Relaxed structures from a DFT study of O on As's site at the Ga core of the 90° Shockley partial in GaAs (F-43m)

They can include metastable forms and reference structures, such as a clean host or a free molecule. Learned potentials proposed many of the starting structures, and made any amorphous part.

The defect in the dipole's cell (As287Ga288O, charge -1), relaxed in r2SCAN:
576
Lattice="19.6274 -19.6999 0.0151 21.968 19.6999 -0.0305 0 0 16.0337" pbc="T T T"
As 20.432 -16.831 0.03
Ga 22.719 -16.002 0.023
As 15.673 -13.536 0.033
As 22.619 -13.548 0.015
Ga 17.992 -12.716 0.028
Ga 24.902 -12.703 0.009
As 17.964 -10.252 0.022
As 24.867 -10.263 0.003
As 10.98 -10.245 0.041
Ga 13.3 -9.381 0.036
Ga 20.284 -9.439 0.013
As 20.319 -6.979 0.011
As 13.33 -6.883 0.031
Ga 29.465 -6.254 0.003
Ga 22.638 -6.158 0.001
Ga 8.597 -6.114 0.028
Ga 15.695 -6.135 0.02
As 8.507 -3.656 0.031
As 15.831 -3.679 0.008
As 22.755 -3.698 -0.002
As 36.184 -3.733 0.032
Ga 3.817 -2.867 0.03
Ga 18.186 -2.861 0.01
As 18.457 -0.411 0.046
As 38.16 -0.427 0.01
Ga 1.117 0.41 0.035
Ga 7.846 0.422 0.018
Ga 20.807 0.422 0.008
As 35.429 2.811 0.027
As 21.131 2.869 -0.002
Ga 23.474 3.7 -0.008
Ga 37.731 3.695 0.017
Ga 16.677 3.783 -0.011
As 30.605 6.103 0.028
As 16.722 6.209 -0.003
As 23.584 6.158 -0.003
Ga 19.016 7.011 -0.008
Ga 25.919 6.97 0
Ga 32.946 6.951 0.023
As 25.951 9.434 0.002
As 19.026 9.454 0
Ga 14.43 10.225 0.016
Ga 21.326 10.274 -0.004
Ga 28.278 10.259 0.015
As 21.282 12.725 -0.002
As 28.25 12.726 0.005
Ga 16.663 13.524 0.007
Ga 23.585 13.545 -0.002
As 23.481 15.999 -0.006
Ga 18.82 16.818 0.004
Ga 31.74 -3.003 0.105
As 3.462 -0.416 0.078
Ga 35.797 0.33 0.09
Ga 14.014 0.657 0.126
Ga 30.6 3.607 0.064
As 14.393 12.659 0.051
As 32.215 -0.688 0.424
Ga 11.666 0.873 0.624
As 12.222 -3.408 1.934
As 28.743 -0.486 1.938
Ga 24.318 0.417 1.93
As 10.978 2.867 1.892
Ga 8.712 6.992 1.948
As 16.976 -16.825 2.039
Ga 19.274 -15.995 2.034
As 19.168 -13.538 2.026
As 26.057 -13.53 1.998
Ga 14.465 -12.747 2.038
Ga 21.471 -12.72 2.017
As 14.463 -10.253 2.029
As 21.435 -10.265 2.013
As 28.315 -10.276 1.985
Ga 30.621 -9.5 1.994
Ga 9.822 -9.375 2.047
Ga 16.798 -9.432 2.029
Ga 23.737 -9.443 2.008
As 30.61 -7.079 1.992
As 16.837 -6.961 2.032
As 23.761 -6.992 2.005
As 9.826 -6.867 2.039
Ga 19.175 -6.153 2.017
Ga 26.066 -6.187 1.994
Ga 12.148 -5.964 2.017
As 5.04 -3.669 2.043
As 19.299 -3.692 2.022
As 26.151 -3.734 1.991
Ga 21.638 -2.862 2.001
Ga 28.455 -2.94 1.983
Ga 14.674 -2.803 1.975
Ga 35.088 -2.829 2.044
As 21.95 -0.413 1.988
Ga 39.291 0.415 2.003
As 4.25 2.871 2.011
As 17.691 2.87 2.007
As 24.638 2.866 1.982
Ga 34.179 3.535 2.046
Ga 6.514 3.727 1.981
Ga 20.01 3.698 2.005
Ga 27.022 3.658 1.987
Ga 13.213 3.799 1.974
As 27.095 6.135 1.997
As 34.105 6.058 2.019
As 13.272 6.219 1.994
As 20.122 6.155 2
Ga 29.447 6.942 2.039
Ga 15.574 6.988 2.005
Ga 22.437 6.986 2.001
As 15.578 9.423 2.015
As 22.473 9.445 2.002
As 29.469 9.439 2.021
Ga 17.866 10.257 2.004
Ga 24.791 10.271 2.005
As 17.824 12.703 2.004
As 24.766 12.733 2.005
Ga 20.112 13.533 2.002
Ga 27.084 13.571 2.015
As 20.004 15.98 1.996
Ga 22.283 16.814 1.995
As 21.985 19.272 1.997
Ga 32.884 -6.23 2.084
As 32.852 -3.807 2.129
Ga 7.364 -2.796 2.089
As 14.987 -0.378 2.113
As 34.634 -0.442 2.077
Ga 4.643 0.424 2.071
Ga 17.357 0.427 2.072
As 31.725 2.731 2.093
As 7.032 -0.349 2.163
Ga 31.054 0.323 2.264
Ga 27.639 0.385 3.902
Ga 35.954 0.381 3.907
As 9.871 6.199 3.937
As 20.442 -16.827 4.036
Ga 22.73 -15.997 4.029
As 15.687 -13.531 4.035
As 22.622 -13.547 4.02
Ga 18.003 -12.713 4.029
Ga 24.913 -12.729 4.009
As 10.98 -10.256 4.04
As 17.973 -10.253 4.025
As 24.87 -10.283 4.007
Ga 27.166 -9.486 3.991
Ga 13.298 -9.379 4.019
Ga 20.29 -9.439 4.018
As 27.162 -7.054 3.996
As 20.324 -6.982 4.016
As 13.322 -6.876 4.006
Ga 29.469 -6.323 3.991
Ga 22.638 -6.157 4.007
Ga 15.68 -6.098 4.031
Ga 8.7 -5.941 4.048
As 29.47 -3.913 3.971
As 22.752 -3.703 4.002
As 36.237 -3.739 4.014
As 15.762 -3.629 4.04
Ga 3.791 -2.882 4.034
Ga 18.146 -2.852 4.02
Ga 25.069 -2.884 3.992
As 3.463 -0.426 4.027
As 25.331 -0.432 3.974
As 38.281 -0.427 4.044
Ga 1.141 0.417 4.017
Ga 20.83 0.425 4.007
As 14.211 2.791 3.968
As 28.155 2.814 4.01
As 35.458 2.832 4.042
As 7.623 2.925 3.997
As 21.147 2.873 3.999
Ga 16.53 3.647 4.002
Ga 23.49 3.702 3.988
Ga 37.755 3.707 4.011
Ga 9.879 3.767 3.969
As 16.66 6.114 4.006
As 23.6 6.166 3.997
Ga 32.945 6.94 4.017
Ga 12.151 7.018 3.995
Ga 18.966 6.955 4.001
Ga 25.936 6.991 3.996
As 12.136 9.442 3.998
As 19.002 9.411 4.003
As 25.98 9.467 4.003
Ga 14.44 10.222 4.021
Ga 21.305 10.249 4.006
Ga 28.315 10.319 4.015
As 14.419 12.65 4.043
As 21.27 12.705 4.006
As 28.328 12.815 4.012
Ga 16.688 13.521 4.014
Ga 23.572 13.531 4.007
As 23.462 15.985 4.002
Ga 18.871 16.818 4.013
As 8.775 -3.401 4.058
Ga 31.696 -3.036 4.15
Ga 11.348 -2.466 4.052
As 18.463 -0.405 4.066
Ga 13.715 0.284 4.134
Ga 30.595 3.574 4.09
As 30.604 6.079 4.061
Ga 8.209 0.527 4.191
O 11.906 -0.552 4.263
As 31.222 -0.633 4.629
Ga 10.504 0.396 5.237
As 28.906 -0.611 5.734
As 34.885 -0.452 5.933
As 10.998 2.804 5.888
Ga 19.281 -15.993 6.045
As 19.169 -13.536 6.036
As 26.06 -13.526 6.015
Ga 14.506 -12.699 6.033
Ga 21.473 -12.721 6.027
As 21.435 -10.265 6.023
As 28.32 -10.275 5.992
As 14.481 -10.224 6.021
Ga 30.617 -9.476 6.017
Ga 9.817 -9.388 6.04
Ga 16.813 -9.421 6.025
Ga 23.738 -9.443 6.008
As 16.85 -6.959 6.019
As 23.76 -6.994 6.01
As 30.611 -7.049 6.018
As 9.827 -6.888 6.043
Ga 19.183 -6.152 6.017
Ga 26.068 -6.201 6
Ga 12.165 -6.039 6.02
As 26.142 -3.755 5.997
As 5.017 -3.691 6.03
As 19.305 -3.696 6.01
Ga 28.446 -3.004 5.953
Ga 21.641 -2.866 6.003
Ga 35.102 -2.915 6.011
Ga 7.325 -2.802 6.014
As 6.839 -0.38 6.036
As 21.945 -0.417 6.002
Ga 4.534 0.421 6.036
Ga 24.271 0.433 5.981
Ga 39.368 0.431 6.025
As 4.247 2.877 6.016
As 17.677 2.866 6.006
As 24.618 2.878 5.998
Ga 6.519 3.729 6.012
Ga 13.238 3.729 5.975
Ga 20.004 3.692 5.997
Ga 26.986 3.693 5.983
Ga 34.261 3.686 6.038
As 13.262 6.168 5.988
As 20.119 6.15 6.004
As 27.081 6.158 6.006
As 34.156 6.156 6.026
Ga 8.723 6.985 5.956
Ga 15.559 6.97 6.009
Ga 22.436 6.978 5.999
Ga 29.431 6.963 6.034
As 15.575 9.41 6.02
As 22.471 9.436 6.007
As 29.46 9.449 6.023
Ga 17.869 10.237 6.008
Ga 24.788 10.259 6.007
As 17.838 12.68 6.007
As 24.758 12.72 6.008
Ga 20.122 13.528 6.016
Ga 27.073 13.555 6.007
As 20.023 15.979 6.017
Ga 22.304 16.821 6.017
As 22.065 19.285 6.028
As 16.979 -16.82 6.052
Ga 32.908 -6.266 6.064
As 32.88 -3.836 6.11
As 12.251 -3.537 6.075
Ga 14.653 -2.794 6.101
Ga 17.273 0.43 6.054
As 31.93 2.807 6.112
As 14.86 -0.343 6.199
Ga 32.623 0.416 6.335
As 10.234 -0.409 7.636
Ga 27.874 0.404 7.837
As 25.473 -0.423 7.916
Ga 35.934 0.375 7.939
Ga 9.895 3.716 7.902
As 9.859 6.161 7.942
As 20.449 -16.825 8.05
Ga 22.734 -15.995 8.037
As 15.679 -13.527 8.045
As 22.632 -13.538 8.028
Ga 17.999 -12.711 8.04
Ga 24.915 -12.687 8.006
As 10.978 -10.246 8.05
As 17.967 -10.248 8.034
As 24.885 -10.243 8.01
Ga 13.309 -9.409 8.028
Ga 20.287 -9.435 8.027
Ga 27.191 -9.445 7.996
As 20.322 -6.976 8.025
As 27.207 -6.998 8.005
As 13.348 -6.929 8.006
Ga 22.64 -6.154 8.014
Ga 29.512 -6.198 8.015
Ga 15.701 -6.146 8.031
As 36.23 -3.783 8.011
As 8.504 -3.664 8.047
As 15.844 -3.692 8.04
As 22.758 -3.695 8.008
As 29.567 -3.744 7.999
Ga 3.826 -2.867 8.049
Ga 18.192 -2.865 8.023
Ga 25.081 -2.866 7.99
Ga 10.813 -2.782 7.98
As 18.496 -0.418 8
As 38.247 -0.431 8.012
Ga 7.945 0.4 8.048
Ga 20.826 0.425 7.989
As 28.188 2.847 7.961
As 35.451 2.823 8.04
As 7.639 2.871 8.003
As 21.133 2.873 8.004
As 14.366 3 8.006
Ga 23.473 3.704 7.999
Ga 37.759 3.709 8.029
Ga 16.643 3.762 8.017
As 30.605 6.099 8.033
As 16.715 6.194 8.014
As 23.582 6.161 8.009
Ga 12.141 6.982 7.987
Ga 19.009 7.003 8.012
Ga 25.917 6.971 8.014
Ga 32.94 6.958 8.024
As 12.136 9.41 7.992
As 19.025 9.448 8.017
As 25.948 9.434 8.017
Ga 14.433 10.213 8.026
Ga 21.326 10.267 8.015
Ga 28.274 10.258 8.028
As 21.288 12.719 8.021
As 28.247 12.724 8.02
Ga 16.691 13.48 8.008
Ga 23.591 13.543 8.019
As 23.49 15.997 8.021
Ga 18.855 16.803 8.017
Ga 8.594 -6.117 8.052
As 3.52 -0.411 8.091
Ga 1.18 0.42 8.075
Ga 30.605 3.604 8.061
As 14.407 12.647 8.058
Ga 31.885 -3.013 8.172
Ga 13.89 0.621 8.299
As 32.444 -0.623 8.642
Ga 11.659 0.599 9.322
As 34.691 -0.603 9.805
As 12.245 -3.581 9.909
As 28.749 -0.471 9.909
Ga 24.318 0.421 9.935
As 10.98 2.915 9.913
Ga 8.716 6.987 9.944
As 19.17 -13.532 10.042
As 26.051 -13.506 10
Ga 14.466 -12.745 10.049
Ga 21.475 -12.715 10.031
As 14.461 -10.257 10.042
As 21.438 -10.259 10.028
As 28.314 -10.279 9.992
Ga 30.618 -9.506 10.005
Ga 16.798 -9.439 10.043
Ga 23.741 -9.437 10.018
As 30.606 -7.084 10.007
As 16.839 -6.97 10.047
As 23.766 -6.985 10.017
As 9.827 -6.899 10.05
Ga 19.175 -6.155 10.031
Ga 26.075 -6.178 10.006
Ga 12.175 -6.06 9.986
As 19.306 -3.693 10.034
As 26.161 -3.722 9.996
Ga 35.103 -3.019 10.029
Ga 21.642 -2.86 10.011
Ga 28.468 -2.93 9.996
Ga 14.684 -2.811 10.012
As 21.957 -0.411 9.986
Ga 17.502 0.419 10.047
Ga 39.279 0.427 10.032
As 4.247 2.87 10.026
As 17.722 2.875 10.017
As 24.637 2.868 9.992
Ga 34.152 3.562 10.033
Ga 20.026 3.707 10.017
Ga 27.019 3.655 9.998
Ga 6.495 3.76 9.975
Ga 13.217 3.824 9.978
As 27.091 6.13 10.01
As 34.098 6.072 10.024
As 13.277 6.239 10.01
As 20.131 6.162 10.018
Ga 29.44 6.939 10.044
Ga 15.581 6.995 10.018
Ga 22.443 6.988 10.018
As 15.584 9.426 10.029
As 22.475 9.445 10.023
As 29.462 9.429 10.031
Ga 17.873 10.256 10.024
Ga 24.791 10.268 10.023
As 17.828 12.701 10.031
As 24.764 12.729 10.027
Ga 20.116 13.531 10.024
Ga 27.081 13.564 10.031
As 20.005 15.982 10.026
Ga 22.286 16.818 10.018
As 21.979 19.277 10.016
As 16.984 -16.814 10.058
Ga 19.287 -15.987 10.051
Ga 9.815 -9.392 10.059
Ga 32.894 -6.304 10.104
As 5.031 -3.675 10.064
Ga 7.349 -2.802 10.091
As 15.218 -0.402 10.073
Ga 4.668 0.423 10.089
As 31.701 2.762 10.117
As 32.855 -3.882 10.198
As 7.046 -0.345 10.185
Ga 31.022 0.367 10.345
As 11.773 -0.378 11.637
Ga 27.649 0.376 11.914
Ga 9.861 3.799 11.934
Ga 22.726 -15.996 12.044
As 22.617 -13.546 12.036
Ga 17.993 -12.722 12.046
Ga 24.907 -12.722 12.02
As 17.965 -10.26 12.045
As 24.864 -10.28 12.021
Ga 27.164 -9.493 12.004
Ga 13.301 -9.391 12.043
Ga 20.284 -9.443 12.034
As 27.156 -7.059 12.009
As 20.319 -6.983 12.033
As 13.323 -6.9 12.025
Ga 29.464 -6.335 12.01
Ga 22.635 -6.159 12.021
Ga 15.679 -6.117 12.048
As 29.451 -3.924 11.986
As 22.749 -3.702 12.014
Ga 18.166 -2.852 12.037
Ga 25.065 -2.881 11.998
Ga 11.183 -2.757 11.958
As 3.44 -0.424 12.03
As 25.328 -0.427 11.982
As 38.076 -0.427 11.975
Ga 1.115 0.415 12.038
Ga 14.06 0.413 12.041
Ga 20.881 0.422 12.03
Ga 35.676 0.398 11.998
As 28.146 2.812 12.027
As 14.295 2.879 11.966
As 21.162 2.874 12.013
As 35.409 2.854 12.032
As 7.573 3.01 12.006
Ga 16.591 3.697 12.012
Ga 23.498 3.699 12.006
Ga 37.744 3.697 12.023
As 16.687 6.149 12.021
As 9.856 6.225 11.952
As 23.603 6.162 12.014
Ga 32.939 6.939 12.037
Ga 12.143 7.023 12.008
Ga 18.987 6.977 12.021
Ga 25.936 6.98 12.015
As 12.133 9.444 12.013
As 19.01 9.429 12.028
As 25.974 9.452 12.021
Ga 14.443 10.204 12.041
Ga 21.311 10.257 12.026
Ga 28.305 10.294 12.031
As 21.269 12.711 12.031
As 28.309 12.781 12.028
Ga 16.679 13.509 12.042
Ga 23.571 13.533 12.026
As 23.455 15.987 12.026
Ga 18.836 16.821 12.023
As 20.438 -16.826 12.055
As 15.668 -13.536 12.056
As 10.979 -10.263 12.056
Ga 8.672 -6.007 12.059
As 15.784 -3.651 12.052
As 36.21 -3.744 12.074
As 8.701 -3.496 12.063
Ga 3.782 -2.879 12.051
As 18.54 -0.41 12.078
Ga 30.57 3.61 12.115
As 30.592 6.099 12.074
As 14.419 12.625 12.075
Ga 31.671 -3.049 12.189
Ga 8.034 0.621 12.258
As 31.139 -0.644 12.608
Ga 10.273 0.602 13.247
As 28.865 -0.643 13.764
As 10.955 2.905 13.921
As 26.042 -13.504 14.04
Ga 21.463 -12.729 14.044
As 21.426 -10.273 14.04
As 28.31 -10.276 14.012
Ga 23.729 -9.455 14.028
Ga 30.611 -9.488 14.034
Ga 16.809 -9.424 14.049
As 30.595 -7.067 14.038
As 16.845 -6.961 14.044
As 23.747 -7.005 14.027
Ga 19.18 -6.151 14.04
Ga 26.054 -6.217 14.016
Ga 12.172 -6.052 14.048
As 26.109 -3.769 14.008
As 5.003 -3.703 14.046
As 19.309 -3.693 14.035
As 12.237 -3.562 14.047
Ga 28.41 -3.042 13.975
Ga 21.647 -2.864 14.025
Ga 7.304 -2.813 14.039
As 21.95 -0.415 14.048
As 34.714 -0.446 14.043
Ga 24.285 0.426 14.016
Ga 39.213 0.411 14.015
As 4.228 2.875 14.037
As 17.709 2.874 14.018
As 24.618 2.873 14.021
Ga 13.241 3.732 13.972
Ga 20.027 3.696 14.014
Ga 26.985 3.683 14.011
Ga 6.484 3.763 14.03
As 13.264 6.174 13.999
As 20.13 6.154 14.022
As 27.081 6.15 14.027
As 34.149 6.151 14.044
Ga 8.71 6.99 13.973
Ga 15.563 6.976 14.025
Ga 22.444 6.978 14.019
As 15.575 9.413 14.047
As 22.473 9.436 14.026
As 29.459 9.446 14.043
Ga 17.866 10.251 14.032
Ga 24.789 10.255 14.025
As 17.823 12.698 14.043
As 24.754 12.714 14.026
Ga 20.108 13.542 14.032
Ga 27.068 13.543 14.024
As 19.996 15.996 14.034
Ga 22.279 16.828 14.029
As 21.961 19.286 14.011
As 16.951 -16.825 14.064
Ga 19.263 -16.004 14.058
As 19.156 -13.546 14.054
Ga 14.497 -12.695 14.065
As 14.473 -10.215 14.056
Ga 9.818 -9.398 14.061
As 9.829 -6.902 14.06
Ga 32.889 -6.282 14.083
As 32.834 -3.865 14.139
Ga 35.034 -2.898 14.065
Ga 14.651 -2.8 14.077
As 6.734 -0.401 14.068
As 14.997 -0.353 14.147
Ga 4.457 0.414 14.063
Ga 17.369 0.429 14.068
As 31.887 2.841 14.118
Ga 34.227 3.678 14.074
Ga 29.428 6.963 14.062
Ga 32.385 0.429 14.368
As 10.082 -0.45 15.521
Ga 10.82 -2.781 15.946
Ga 27.893 0.393 15.889
Ga 9.872 3.767 15.938
Ga 27.169 -9.473 16.019
As 27.169 -7.036 16.025
As 29.478 -3.83 16.013
Ga 25.079 -2.873 16.017
As 25.486 -0.431 15.952
As 28.189 2.841 15.989
As 7.626 2.889 16.006
As 14.395 3.048 16.012
As 9.851 6.196 15.976
Ga 12.147 6.983 16.004
As 12.136 9.41 16.012
